Relaxed crystal structures

BaSr3Te4 (Pm-3m), relaxed in HSE06:
{"group": "Pm-3m", "cell": {"a": 6.798}, "sites": [["Ba", "1a", 0, 0, 0], ["Sr", "3c", 0, 0.5, 0.5], ["Te", "1b", 0.5, 0.5, 0.5], ["Te", "3d", 0.5, 0, 0]]}

Ba2TeS (R-3m), relaxed in HSE06:
{"group": "R-3m", "cell": {"a": 4.739, "c": 23.428}, "sites": [["Ba", "6c", 0, 0, 0.2575], ["S", "3a", 0, 0, 0], ["Te", "3b", 0, 0, 0.5]]}

Ra2BaTe3 (P-3m1), relaxed in HSE06:
{"group": "P-3m1", "cell": {"a": 5.071, "c": 12.428}, "sites": [["Ba", "1a", 0, 0, 0], ["Ra", "2d", "1/3", "2/3", 0.6695], ["Te", "2d", "1/3", "2/3", 0.1607], ["Te", "1b", 0, 0, 0.5]]}

BaSr4Te5 (C2/m), relaxed in HSE06:
{"group": "C2/m", "cell": {"a": 15.866, "b": 4.782, "c": 11.732, "beta": 119.49}, "sites": [["Ba", "2a", 0, 0, 0], ["Sr", "4i", 0.2007, 0, 0.7967], ["Sr", "4i", 0.4015, 0, 0.5997], ["Te", "4i", 0.2026, 0, 0.3067], ["Te", "4i", 0.3953, 0, 0.1042], ["Te", "2c", 0, 0, 0.5]]}

Ba2MgTe3 (Pnma), relaxed in HSE06:
{"group": "Pnma", "cell": {"a": 9.863, "b": 4.782, "c": 19.153}, "sites": [["Ba", "4c", 0.4227, 0.25, 0.7138], ["Ba", "4c", 0.2581, 0.25, 0.4595], ["Mg", "4c", 0.3722, 0.25, 0.1344], ["Te", "4c", 0.3131, 0.25, 0.276], ["Te", "4c", 0.1192, 0.25, 0.0724], ["Te", "4c", -0.0084, 0.25, 0.5979]]}
